Relaxed crystal structures

Ti3Ni20B6C (Imm2), no spin, relaxed in r2SCAN:
{"group": "Imm2", "cell": {"a": 10.653, "b": 7.343, "c": 7.503}, "sites": [["Ni", "4c", 0.151, 0, 0.225], ["Ni", "4c", 0.1179, 0, 0.7654], ["Ni", "8e", 0.1171, 0.2301, 0.9989], ["Ni", "2b", 0, 0.5, 0.8436], ["Ni", "2b", 0, 0.5, 0.1564], ["Ni", "4d", 0, 0.1627, 0.5089], ["Ni", "8e", 0.1639, 0.3257, 0.6667], ["Ni", "8e", 0.1712, 0.3267, 0.3206], ["Ti", "2b", 0, 0.5, 0.4912], ["Ti", "4c", 0.2598, 0, 0.5093], ["B", "4c", 0.2443, 0, 0.9893], ["B", "4d", 0, 0.2224, 0.2284], ["B", "4d", 0, 0.2305, 0.7768], ["C", "2a", 0, 0, 0.323]]}
